Relaxed structures from a DFT study of the reaction Si-O + HCl → Si-Cl + H-O of one molecule with one Si-O bond in organosilicate glass (SiCOH) with two methyl groups to three Si (modelled as Si27C18O45H54)

They can include metastable forms, forms that only their symmetry keeps from distorting, and reference structures, such as a clean host or a free molecule. Many lattices were held, and may come from another functional. Learned potentials proposed many of the starting structures, and made any amorphous part.

A cell of the film after the reaction (18 C, 1 Cl, 55 H, 45 O and 27 Si atoms), relaxed in r2SCAN+rVV10:
146
Lattice="12.1381 -0.1756 0.0355 -0.1779 12.2876 0.3125 0.0369 0.3095 12.2571" pbc="T T T"
H 9.113 3.117 0.29
Si 4.696 6.443 0.27
H 5.895 8.581 0.281
H 3.863 9.837 0.323
O 0.697 7.382 0.38
C 4.294 10.841 0.42
C 9.603 2.168 0.512
H 10.77 4.917 0.474
Si 10.296 9.533 0.482
H 7.872 9.697 0.524
H 8.839 1.387 0.577
H 5.318 10.752 0.794
O 7.238 4.381 0.94
H 8.599 11.278 0.884
O 1.746 11.908 0.938
O 10.39 7.99 0.962
C 8.693 10.201 1.043
O 11.582 10.392 1.037
O 4.014 1.101 1.363
Si 5.473 1.78 1.386
H 10.067 2.265 1.498
C 10.97 5.283 1.485
Si 11.588 7.005 1.452
Si 3.248 11.861 1.536
O 6.606 0.662 1.756
H 11.701 4.608 1.942
O 4.597 6.331 1.92
H 10.034 5.237 2.05
H 8.573 10.006 2.11
O 5.621 3.007 2.459
Si 6.949 3.991 2.512
H 2.9 6.197 2.524
O 1.971 6.256 2.791
O 12.026 7.54 2.933
H 8.64 2.261 3.018
O 3.209 11.302 3.053
O 6.413 10.595 3.214
O 6.637 5.383 3.293
Si 5.504 6.516 3.254
O 6.15 7.991 3.279
O 2.223 8.911 3.317
C 8.307 3.207 3.438
H 11.591 11.801 3.385
Si 6.901 12.133 3.386
H 9.175 3.864 3.532
Si 1.367 7.553 3.546
O 8.512 12.154 3.52
H 10.991 10.188 3.767
H 1.065 1.363 3.956
Si 5.972 9.35 4.149
Si 2.994 10.095 4.096
C 11.135 11.195 4.174
H 2.655 2.043 4.321
H 1.236 3.099 4.302
O 6.426 0.512 4.39
H 7.934 3.001 4.446
C 1.59 2.098 4.575
O 4.437 9.535 4.585
Si 9.564 11.924 4.763
Cl 4.347 6.252 4.896
H 10.464 6.348 5.039
H 11.849 11.117 5.002
O 9.963 1.098 5.121
O 1.261 7.354 5.135
O 2.228 10.636 5.413
O 6.891 9.256 5.465
H 10.502 4.125 5.606
Si 5.88 0.369 5.923
H 10.575 7.875 5.907
O 8.878 10.929 5.857
C 10.744 6.794 5.998
O 4.133 12.295 6.141
H 5.672 2.774 6.299
H 8.909 3.872 6.343
Si 1.334 1.78 6.372
C 9.975 3.649 6.435
Si 0.395 6.746 6.354
Si 10.341 1.857 6.507
O 0.887 5.208 6.607
Si 7.584 10.254 6.563
Si 2.819 11.495 6.687
O 1.902 0.319 6.812
O 11.907 1.625 6.83
C 6.123 1.938 6.845
H 10.075 6.401 6.766
O 6.507 11.421 6.947
H 7.183 2.145 7.015
O 2.086 2.933 7.252
H 4.187 5.034 7.32
H 10.342 4.103 7.362
O 9.449 1.204 7.702
Si 1.814 4.463 7.734
O 0.781 7.607 7.673
H 8.561 8.342 7.66
H 3.974 9.63 7.743
H 5.631 1.877 7.823
C 8.056 9.245 8.018
C 3.428 5.3 8.058
H 3.312 6.39 8.065
C 3.275 10.4 8.086
H 2.401 9.909 8.517
H 7.168 8.935 8.578
H 8.732 9.768 8.698
H 3.763 10.977 8.879
H 3.805 5.006 9.045
Si 9.714 0.476 9.122
O 0.935 4.471 9.111
H 10.046 7.233 9.094
O 0.033 9.62 9.12
Si 0.288 8.008 9.156
O 10.646 11.591 9.164
H 7.27 11.819 9.277
H 6.585 4.183 9.48
H 11.031 5.847 9.614
C 10.899 6.93 9.709
Si 11.496 10.572 10.078
C 7.926 12.145 10.089
O 10.363 1.541 10.16
H 7.679 5.38 10.19
O 1.537 7.697 10.155
H 7.591 0.662 10.318
H 2.173 1.883 10.315
H 8.072 3.654 10.284
C 7.253 4.38 10.325
H 3.408 3.133 10.535
Si 1.139 4.072 10.677
H 10.638 7.162 10.747
H 8.059 11.309 10.78
C 2.431 2.784 10.885
O 0.498 11.515 10.928
H 6.097 8.07 10.977
O 10.441 9.879 11.109
O 11.835 3.402 11.268
O 1.511 5.412 11.52
Si 10.953 2.079 11.569
Si 1.757 7.002 11.598
H 4.366 11.591 11.675
H 2.541 2.509 11.937
Si 6.337 4.269 11.91
O 5.037 5.268 11.918
O 3.288 7.274 12.042
C 6.074 7.917 12.062
O 11.91 0.951 12.242
O 5.837 2.728 12.178
H 7.051 7.528 12.374
Si 0.366 12.005 12.484

A cell of the film with the gas or its products, at a minimum along the reaction's path (18 C, 1 Cl, 55 H, 45 O and 27 Si atoms), relaxed in r2SCAN+rVV10:
146
Lattice="12.0142 -0.9735 0.2358 -0.9962 12.2226 0.3549 0.2379 0.334 12.0871" pbc="T T T"
H 1.132 8.847 0.324
O 0.555 6.11 0.382
H 6.243 2.926 0.515
H 3.59 1.622 0.618
Si 2.034 5.493 0.599
H 7.944 2.707 0.954
O 4.135 8.737 0.964
H 9.99 9.663 1.41
Si 11.229 5.424 1.488
H 9.271 11.26 1.66
O 7.941 5.961 1.803
H -0.422 8.704 2.076
O 10.77 4.049 2.233
O 2.327 5.337 2.176
C 9.778 10.433 2.16
H 11.436 0.996 2.391
O 5.776 7.296 2.435
C -0.545 7.71 2.516
Si 4.644 8.449 2.459
H 10.73 10.817 2.537
H 9.708 1.298 2.565
Si 7.278 6.944 2.891
O 8.136 8.298 3.049
H 1.586 9.719 2.95
C 10.672 1.372 3.078
H 0.323 7.502 3.149
O 5.228 9.822 3.082
H 3.395 2.73 3.41
H 7.336 3.618 3.392
H 10.596 6.764 3.413
O 3.43 7.936 3.393
H 0.64 11.139 3.43
Si 11.025 3.115 3.548
Si 8.761 9.722 3.519
H 7.637 1.894 3.69
Si 2.075 4.804 3.691
C 1.461 10.48 3.725
H 2.379 11.079 3.749
O 0.555 4.256 3.803
H 5.786 0.263 3.935
H 10.642 0.716 3.954
H 4.349 4.095 4.015
O 7.531 10.703 3.969
H 1.123 1.979 4.105
C 3.383 3.58 4.099
C 7.378 2.845 4.167
O 7.251 6.133 4.281
Si 5.999 10.36 4.416
H 0.66 0.322 4.521
H 6.377 2.74 4.598
O 2.215 6.062 4.723
C 1.255 1.186 4.839
O 10.062 3.597 4.763
O 9.685 9.461 4.831
H 2.304 0.882 4.853
Si 3.084 7.405 4.885
H 3.286 3.208 5.122
C 5.102 11.811 5.093
H 6.703 0.16 5.448
O -0.306 8.969 5.431
Si 1.146 9.699 5.366
Si 8.619 3.288 5.456
O 6.066 9.152 5.517
H 4.201 11.469 5.617
O 9.321 6.968 5.696
O 4.431 7.113 5.742
O 2.254 8.545 5.664
Si 7.925 6.162 5.755
Si 10.149 8.339 5.898
O 8.172 4.653 6.244
Si 0.645 1.667 6.503
Si 5.628 7.93 6.477
O 1.239 10.801 6.544
H 7.937 11.166 6.488
O 11.066 0.96 6.642
O 8.723 2.105 6.553
O 6.879 6.926 6.727
H 4.862 4.855 6.846
O 1.376 3.007 7.086
H 5.811 3.407 7.208
Si 9.59 0.965 7.328
H 1.229 6.136 7.325
O 9.928 8.93 7.379
O 0.919 0.436 7.543
C 7.83 11.528 7.515
H 4.083 3.445 7.582
C 4.998 4.046 7.569
H 2.886 5.698 7.742
H 6.77 11.518 7.784
O 5.182 8.452 7.94
H 3.95 0.193 7.991
Si 0.83 11.317 8.037
C 1.851 5.661 8.09
H 8.357 10.815 8.156
H 11.127 6.275 8.3
Si 1.249 3.954 8.414
O -0.044 10.177 8.798
O 9.718 1.352 8.902
Si 10.48 8.559 8.877
C 2.39 11.676 8.926
H 1.775 6.262 9.005
H 9.528 6.306 9.044
H 3.001 10.771 9.028
O 11.707 3.077 9.096
C 10.534 6.737 9.097
H 5.873 -0.137 9.32
Cl 6.336 1.059 9.296
Si 5.445 4.643 9.26
O 5.398 6.264 9.399
Si 5.56 7.86 9.415
O 2.087 3.209 9.602
O 6.932 4.08 9.595
O 7.073 8.285 9.78
Si 10.461 2.41 9.89
O 9.492 9.317 9.92
H 2.204 12.101 9.915
H 10.974 6.437 10.054
O 9.433 3.606 10.258
O 4.455 4.061 10.412
O 4.546 8.559 10.465
H 1.47 9.067 10.649
H 7.369 11.38 10.596
Si 7.984 4.042 10.825
Si 8.125 9.054 10.755
Si 3.06 3.396 10.887
H 4.015 1.146 11.149
H 11.65 0.686 11.178
O 8.073 5.581 11.346
C 11.021 1.549 11.418
C 7.441 10.632 11.392
C 2.021 9.356 11.549
H 2.217 10.432 11.498
C 3.35 1.787 11.734
Si 3.589 8.429 11.77
H 6.446 10.481 11.826
H 2.41 1.254 11.909
H 7.397 1.902 11.925
H 10.159 1.195 11.994
O 2.349 4.399 11.957
O 3.349 6.844 12.044
O 8.507 8.077 12.006
H 11.594 2.233 12.054
C 7.46 2.954 12.22
H 8.088 11.043 12.171
Si 8.786 6.541 12.406
O 10.364 6.214 12.477

A cell of the film with the gas or its products, at a minimum along the reaction's path (18 C, 1 Cl, 55 H, 45 O and 27 Si atoms), relaxed in r2SCAN+rVV10:
146
Lattice="12.0142 -0.9735 0.2358 -0.9962 12.2226 0.3549 0.2379 0.334 12.0871" pbc="T T T"
O 0.538 6.084 0.376
H 6.241 2.887 0.521
H 3.627 1.622 0.624
Si 2.02 5.477 0.605
H 7.939 2.625 0.952
O 4.132 8.713 0.971
H 10.032 9.643 1.444
Si 11.212 5.399 1.482
H 9.275 11.227 1.659
O 7.91 5.943 1.788
H -0.422 8.686 2.043
O 10.761 4.029 2.239
O 2.303 5.329 2.184
C 9.788 10.417 2.18
H 11.43 0.979 2.396
O 5.762 7.28 2.463
C -0.564 7.699 2.495
Si 4.63 8.433 2.471
H 9.701 1.278 2.567
H 10.723 10.824 2.575
Si 7.272 6.927 2.89
O 8.136 8.278 3.033
H 1.573 9.707 2.962
C 10.664 1.352 3.082
H 0.296 7.489 3.14
O 5.209 9.809 3.092
H 3.397 2.731 3.416
H 7.322 3.606 3.393
H 10.572 6.774 3.383
O 3.41 7.922 3.398
H 0.663 11.148 3.448
Si 8.754 9.7 3.523
Si 11.015 3.094 3.554
H 7.624 1.881 3.686
Si 2.06 4.795 3.7
C 1.47 10.47 3.737
O 0.543 4.237 3.813
H 2.402 11.047 3.757
H 5.775 0.245 3.957
H 10.633 0.695 3.957
H 4.337 4.1 4.032
O 7.52 10.679 3.963
H 1.122 1.968 4.105
C 3.375 3.578 4.108
C 7.364 2.83 4.165
O 7.272 6.111 4.277
Si 5.99 10.342 4.423
H 0.648 0.314 4.519
H 6.363 2.722 4.595
O 2.193 6.052 4.733
C 1.245 1.175 4.84
O 10.049 3.577 4.766
O 9.663 9.435 4.844
H 2.293 0.866 4.861
Si 3.069 7.392 4.892
H 3.275 3.2 5.128
C 5.104 11.794 5.111
O -0.307 8.97 5.438
Si 1.149 9.695 5.38
H 6.714 0.143 5.458
Si 8.605 3.267 5.456
O 6.061 9.129 5.518
O 9.328 6.943 5.714
O 4.422 7.091 5.738
O 2.249 8.532 5.678
H 4.212 11.453 5.65
Si 7.929 6.142 5.757
Si 10.145 8.323 5.911
O 8.162 4.631 6.25
Si 0.632 1.654 6.504
Si 5.621 7.905 6.474
H 7.957 11.145 6.473
O 11.058 0.978 6.642
O 8.699 2.083 6.553
O 1.251 10.797 6.557
O 6.872 6.901 6.721
H 4.711 4.886 6.905
O 1.381 2.979 7.1
H 5.845 3.554 7.131
Si 9.579 0.946 7.323
H 1.207 6.103 7.326
O 9.924 8.912 7.392
O 0.873 0.409 7.531
C 7.847 11.5 7.502
H 4.153 3.359 7.607
C 4.987 4.067 7.575
H 2.864 5.705 7.78
H 6.791 11.471 7.781
O 5.172 8.414 7.94
H 3.895 0.28 8.039
Si 0.827 11.317 8.046
C 1.823 5.644 8.107
H 8.392 10.795 8.136
H 11.112 6.264 8.32
Si 1.249 3.926 8.426
O -0.034 10.159 8.799
O 9.694 1.338 8.899
Si 10.486 8.553 8.89
H 1.712 6.246 9.017
C 2.354 11.737 8.955
Cl 6.303 1.016 9.116
O 11.707 3.035 9.111
H 9.519 6.307 9.075
C 10.528 6.732 9.121
H 3.017 10.875 9.079
H 6.733 2.248 9.18
Si 5.443 4.644 9.269
O 5.479 6.253 9.424
Si 5.582 7.858 9.418
O 2.095 3.192 9.615
O 6.921 3.999 9.6
O 7.089 8.316 9.759
Si 10.452 2.376 9.894
O 9.511 9.326 9.935
H 2.129 12.156 9.939
H 10.974 6.432 10.074
O 9.429 3.584 10.263
O 4.45 4.079 10.42
O 4.562 8.521 10.478
H 1.494 9.048 10.622
H 7.246 11.34 10.623
Si 7.987 4.011 10.843
Si 8.136 9.062 10.758
Si 3.066 3.384 10.9
H 4.08 1.16 11.149
H 11.594 0.626 11.19
O 8.04 5.554 11.337
C 10.991 1.51 11.426
C 7.455 10.626 11.427
C 2.032 9.342 11.527
H 2.239 10.414 11.466
C 3.397 1.78 11.736
Si 3.592 8.409 11.771
H 2.471 1.219 11.905
H 7.37 1.863 11.896
H 10.121 1.185 12.006
O 2.346 4.377 11.973
O 8.502 8.051 11.987
H 6.524 10.444 11.976
H 11.586 2.181 12.056
O 3.337 6.825 12.051
H 8.17 11.093 12.109
C 7.453 2.907 12.217
Si 8.765 6.517 12.396
H 1.367 9.179 12.381
O 10.337 6.166 12.47

A cell of the film with the gas or its products, at a minimum along the reaction's path (18 C, 1 Cl, 55 H, 45 O and 27 Si atoms), relaxed in r2SCAN+rVV10:
146
Lattice="12.0142 -0.9735 0.2358 -0.9962 12.2226 0.3549 0.2379 0.334 12.0871" pbc="T T T"
Si 2.033 6.226 0.399
H 3.712 2.11 0.508
H 5.708 3.116 0.472
H 1.941 2.218 0.56
H 0.736 10.168 0.556
H 7.246 2.405 0.965
H 10.188 9.49 1.098
C 1.674 10.118 1.114
Si 11.104 5.224 1.211
O 4.259 8.95 1.196
H 9.198 10.935 1.276
H 2.016 11.141 1.299
O 7.74 5.923 1.548
H -0.659 8.557 1.627
C 9.894 10.277 1.801
O 10.8 3.846 2.026
O 2.313 6.286 1.992
H 0.176 1.954 2.11
H 1.467 9.646 2.081
H 10.778 10.864 2.065
H 3.459 3.288 2.411
C 11.246 6.63 2.387
H 10.437 0.967 2.536
O 5.773 7.341 2.585
Si 7.32 6.903 2.748
Si 4.845 8.662 2.658
H 4.589 4.603 2.777
H 0.072 7.494 2.845
O 8.246 8.221 2.824
C 11.374 1.264 3.018
H 7.873 3.618 2.981
H 10.338 6.683 2.992
C 3.694 4.078 3.13
O 5.688 9.964 3.088
H 8.05 1.873 3.257
Si 11.372 3.076 3.35
Si 2.319 5.29 3.293
Si 9.082 9.548 3.275
O 0.858 4.6 3.429
C 7.785 2.825 3.73
O 3.649 8.433 3.721
H 11.467 0.689 3.945
H 6.143 0.191 4.013
H 6.736 2.765 4.037
O 8.046 10.603 3.981
H 3.935 3.607 4.087
O 7.481 6.018 4.078
H 2.275 10.639 4.085
O 10.192 9.125 4.384
Si 6.496 10.391 4.443
H 1.695 1.713 4.458
O 10.419 3.422 4.621
O 2.55 6.222 4.605
C 6.687 -0.343 4.798
H 0.917 11.557 4.766
C 1.814 10.982 5.015
Si 3.375 7.532 5.052
Si 8.899 3.164 5.158
H 7.379 0.353 5.273
H 1.901 3.24 5.325
O 9.702 6.702 5.343
C 1.92 2.152 5.433
Si 8.242 6.025 5.504
O 0.023 8.824 5.518
O 6.448 9.126 5.469
H 2.518 11.656 5.511
Si 10.45 8.112 5.617
H 2.938 1.863 5.711
O 4.792 7.088 5.7
H 4.964 11.56 5.908
O 8.424 4.5 5.978
O 2.538 8.427 6.098
Si 1.366 9.557 6.096
O 8.834 1.938 6.21
Si 6.048 7.867 6.394
H 6.02 3.739 6.525
O 7.321 6.87 6.521
H 8.368 10.946 6.496
O 11.237 1.082 6.617
H 0.892 5.396 6.612
H 4.278 4.011 6.699
Si 0.753 1.686 6.771
O 9.857 8.749 6.972
Si 9.702 0.944 7.159
C 5.157 3.568 7.176
H 2.542 5.217 7.233
H 5.003 2.487 7.26
C 8.119 11.438 7.438
O -0.185 12.314 7.424
C 1.497 5.362 7.524
O 1.114 10.043 7.629
H 7.044 11.35 7.622
O 5.608 8.352 7.861
H 1.443 6.342 8.009
O 1.164 2.534 8.104
H 11.237 6.337 8.16
H 8.623 10.881 8.231
H 9.562 5.904 8.523
Si 0.222 11.13 8.465
Si 9.87 8.341 8.557
O 9.584 1.401 8.712
Si 0.922 4.057 8.674
O 5.728 5.897 8.732
Si 5.497 4.298 8.829
C 10.377 6.589 8.789
Si 5.274 7.392 9.141
O 8.382 8.625 9.133
H 3.014 0.165 9.228
O 11.352 3.277 9.208
O 10.908 9.395 9.263
O 6.844 3.617 9.428
O 3.688 7.341 9.401
H 10.659 6.375 9.825
H 1.419 0.473 9.916
Si 10.264 2.282 9.894
O 4.302 3.989 9.886
C 1.079 11.912 9.881
O 1.675 4.119 10.106
H 3.284 7.741 10.184
O 6.141 7.963 10.389
H 6.897 11.033 10.438
O 9.139 3.17 10.622
Si 7.597 8.684 10.554
Cl 3.907 10.426 10.667
H 1.292 11.208 10.681
H 11.65 0.415 10.784
Si 7.652 3.744 10.826
Si 3.066 4.046 10.914
C 7.46 10.416 11.145
C 11.008 1.203 11.189
O 7.785 5.33 11.181
H 8.467 10.839 11.228
H 2.976 1.649 11.353
O 8.498 7.83 11.62
H 10.199 0.727 11.752
O 3.168 5.401 11.828
H 11.595 1.805 11.89
H 6.448 1.879 11.897
O 2.677 8.016 11.858
C 3.05 2.542 11.983
Si 8.611 6.31 12.145
H 6.968 10.48 12.121
C 6.803 2.868 12.205
O 10.155 5.841 12.23
O 0.7 6.325 12.202
Si 3.214 9.481 12.338

A cell of the film after the reaction (18 C, 1 Cl, 55 H, 45 O and 27 Si atoms), relaxed in r2SCAN+rVV10:
146
Lattice="12.0142 -0.9735 0.2358 -0.9962 12.2226 0.3549 0.2379 0.334 12.0871" pbc="T T T"
H 5.848 2.776 0.373
Si 1.984 6.227 0.381
H 3.718 2.172 0.591
H 1.949 2.298 0.64
H 0.783 10.349 0.631
H 7.482 2.293 0.84
H 10.151 9.49 1.097
Si 11.076 5.234 1.218
O 4.233 8.895 1.189
C 1.725 10.221 1.17
H 9.209 10.964 1.306
H 2.154 11.213 1.347
H -0.584 8.579 1.528
O 7.733 5.908 1.589
C 9.886 10.274 1.814
O 2.295 6.242 1.973
H 0.084 1.981 2.091
O 10.724 3.902 2.087
H 1.496 9.767 2.141
H 10.79 10.827 2.083
C 11.282 6.683 2.332
H 10.347 1.028 2.53
H 3.335 3.132 2.593
H 4.498 4.471 2.634
O 5.763 7.331 2.608
Si 4.828 8.646 2.656
Si 7.308 6.894 2.781
H 0.106 7.542 2.791
O 8.236 8.212 2.85
H 10.378 6.802 2.936
C 11.294 1.296 3.012
H 7.844 3.614 3.049
O 5.667 9.961 3.066
C 3.642 4.02 3.15
H 8.019 1.87 3.329
Si 2.292 5.267 3.283
Si 9.068 9.546 3.287
Si 11.322 3.102 3.381
O 0.818 4.608 3.441
O 3.64 8.433 3.733
C 7.76 2.824 3.801
H 11.379 0.7 3.925
H 6.151 0.219 3.979
O 8.024 10.605 3.976
H 6.714 2.769 4.117
H 3.977 3.697 4.14
O 7.461 6.013 4.115
H 2.376 10.624 4.17
H 1.587 1.593 4.356
O 10.172 9.134 4.407
Si 6.47 10.394 4.424
O 2.554 6.207 4.583
O 10.399 3.426 4.679
C 6.666 -0.334 4.77
H 0.957 11.515 4.752
Si 3.369 7.513 5.051
C 1.847 10.963 5.065
H 1.827 3.136 5.18
Si 8.881 3.17 5.224
H 7.36 0.343 5.27
C 1.859 2.051 5.308
O 9.692 6.703 5.353
H 2.893 1.773 5.535
Si 8.232 6.03 5.536
O 0.012 8.833 5.532
O 6.416 9.135 5.457
Si 10.438 8.114 5.633
H 2.501 11.656 5.601
O 4.788 7.081 5.708
H 4.92 11.575 5.859
O 8.406 4.512 6.034
O 2.524 8.386 6.112
Si 1.367 9.532 6.124
O 8.833 1.948 6.284
H 5.113 4.35 6.412
Si 6.035 7.88 6.396
O 7.315 6.896 6.543
H 8.307 10.942 6.522
O 11.232 1.017 6.622
H 1.041 5.351 6.561
Si 0.76 1.612 6.712
H 5.819 2.808 6.934
O 9.847 8.74 6.995
Si 9.706 0.921 7.196
H 4.091 3.126 7.191
C 5.086 3.581 7.192
H 2.691 5.116 7.156
O -0.172 12.245 7.39
C 1.656 5.289 7.465
C 8.07 11.433 7.468
H 6.991 11.377 7.644
O 1.129 9.991 7.671
O 5.595 8.378 7.861
O 1.257 2.469 8.01
H 1.63 6.264 7.963
H 11.281 6.344 8.206
H 8.552 10.852 8.257
H 9.599 5.877 8.48
Si 0.225 11.098 8.476
Si 1.035 3.989 8.594
Si 9.869 8.321 8.577
O 9.647 1.365 8.758
Si 5.497 4.303 8.841
O 5.665 5.912 8.754
C 10.386 6.571 8.797
O 11.462 3.237 9.081
Si 5.251 7.418 9.14
H 2.995 0.173 9.239
O 8.386 8.604 9.162
O 10.911 9.371 9.282
O 6.888 3.661 9.374
O 3.66 7.358 9.408
H 3.193 8.14 9.723
H 10.621 6.34 9.842
H 1.384 0.493 9.881
Si 10.345 2.345 9.851
C 1.057 11.923 9.884
O 1.743 4.025 10.048
O 4.377 3.952 9.966
O 9.254 3.363 10.449
O 6.119 7.986 10.385
H 6.885 11.033 10.44
Si 7.581 8.685 10.571
Cl 3.857 10.391 10.667
H 1.252 11.242 10.71
Si 7.727 3.757 10.757
H 11.717 0.578 10.948
Si 3.091 4.043 10.931
O 7.731 5.316 11.233
C 7.45 10.423 11.15
H 8.454 10.853 11.234
C 11.032 1.373 11.258
H 2.973 1.671 11.468
H 6.825 1.675 11.724
O 8.447 7.824 11.657
H 10.205 0.912 11.81
O 3.14 5.442 11.772
H 11.563 2.04 11.945
O 2.519 8.064 11.918
C 3.057 2.587 12.063
C 7.023 2.691 12.084
H 6.955 10.488 12.125
O 10.124 5.849 12.238
O 0.656 6.244 12.211
Si 8.575 6.303 12.177
Si 3.164 9.478 12.373

A cell of the film after the gas was taken out (18 C, 54 H, 45 O and 27 Si atoms), relaxed in r2SCAN+rVV10:
144
Lattice="12.0142 -0.9735 0.2358 -0.9962 12.2226 0.3549 0.2379 0.334 12.0871" pbc="T T T"
H 6.095 2.697 0.274
H 1.137 8.82 0.316
O 0.558 6.064 0.366
H 3.575 1.597 0.588
Si 2.049 5.479 0.597
H 7.763 2.419 0.805
O 4.145 8.726 0.97
H 10.025 9.674 1.435
Si 11.229 5.388 1.466
H 9.272 11.261 1.634
O 7.98 5.976 1.844
H -0.425 8.7 1.981
O 2.328 5.335 2.177
C 9.788 10.458 2.163
O 10.791 4.037 2.26
H 11.417 0.986 2.436
O 5.797 7.303 2.449
C -0.551 7.72 2.45
Si 4.655 8.446 2.465
H 10.728 10.869 2.544
H 9.695 1.314 2.618
Si 7.303 6.967 2.912
H 1.597 9.744 2.967
C 10.663 1.374 3.127
H 0.319 7.53 3.089
O 8.147 8.33 3.053
O 5.229 9.827 3.08
H 10.592 6.797 3.348
H 3.374 2.696 3.378
H 7.404 3.631 3.406
O 3.442 7.931 3.398
Si 8.765 9.757 3.522
H 0.726 11.203 3.47
Si 11.045 3.115 3.581
Si 2.099 4.789 3.691
C 1.519 10.504 3.749
H 7.666 1.909 3.75
O 0.58 4.241 3.82
H 2.464 11.057 3.765
H 5.775 0.275 3.918
H 10.627 0.72 4.003
H 4.369 4.038 3.967
O 7.528 10.734 3.961
H 1.082 1.96 4.129
C 3.395 3.544 4.069
C 7.42 2.877 4.199
O 7.281 6.167 4.308
Si 5.999 10.378 4.409
H 0.622 0.304 4.555
H 6.411 2.801 4.618
O 2.258 6.037 4.732
O 10.103 3.619 4.805
O 9.683 9.508 4.841
H 2.269 0.867 4.87
C 1.219 1.169 4.864
Si 3.101 7.397 4.891
H 3.31 3.17 5.092
C 5.097 11.829 5.079
H 6.699 0.184 5.427
O -0.291 9.026 5.418
Si 1.181 9.716 5.383
Si 8.655 3.323 5.495
O 6.077 9.175 5.515
H 4.199 11.489 5.61
O 9.342 7.02 5.727
O 4.453 7.128 5.747
O 2.252 8.524 5.667
Si 7.953 6.202 5.782
Si 10.168 8.396 5.907
O 8.21 4.694 6.272
Si 0.641 1.652 6.54
Si 5.642 7.957 6.482
O 8.754 2.142 6.595
O 1.298 10.794 6.582
H 7.785 11.209 6.561
O 11.051 0.893 6.73
O 6.897 6.96 6.746
H 4.901 4.859 6.775
O 1.349 3.021 7.082
H 5.759 3.364 7.172
H 1.205 6.139 7.3
Si 9.566 0.973 7.387
O 9.972 9.001 7.387
H 4.029 3.511 7.516
C 4.979 4.054 7.511
O 0.992 0.447 7.581
C 7.726 11.574 7.59
H 2.858 5.722 7.753
O 5.19 8.486 7.94
H 6.674 11.611 7.893
H 4.019 0.213 8.07
C 1.817 5.678 8.082
Si 0.896 11.322 8.075
H 8.239 10.836 8.213
H 11.123 6.306 8.293
Si 1.225 3.968 8.409
O -0.012 10.199 8.831
Si 10.505 8.601 8.885
O 9.671 1.365 8.963
H 1.717 6.285 8.99
H 9.522 6.358 9.03
C 2.453 11.679 8.978
O 11.683 3.076 9.093
C 10.535 6.776 9.089
H 3.081 10.789 9.084
Si 5.44 4.655 9.198
O 5.358 6.271 9.352
Si 5.562 7.863 9.404
O 6.943 4.127 9.508
O 2.07 3.232 9.599
O 7.089 8.243 9.767
Si 10.443 2.437 9.917
O 9.494 9.338 9.924
H 10.966 6.465 10.046
H 2.242 12.084 9.97
O 9.426 3.649 10.268
O 4.472 4.037 10.352
O 4.567 8.551 10.475
H 1.492 9.066 10.641
H 7.176 11.26 10.61
Si 7.936 4.008 10.782
Si 8.133 9.014 10.752
Si 3.078 3.393 10.86
H 4.082 1.156 11.112
H 11.643 0.738 11.226
O 7.976 5.493 11.444
C 7.413 10.564 11.421
C 11.015 1.605 11.457
C 2.033 9.346 11.55
H 2.224 10.422 11.514
H 7.305 1.764 11.592
C 3.38 1.772 11.682
H 2.45 1.208 11.809
Si 3.602 8.423 11.771
H 10.159 1.261 12.047
C 7.34 2.773 12.018
O 2.404 4.383 11.963
O 3.355 6.839 12.046
O 8.54 8.008 11.97
H 6.496 10.361 11.983
H 11.595 2.3 12.075
H 8.124 11.062 12.087
O 10.345 6.108 12.446
Si 8.774 6.478 12.418
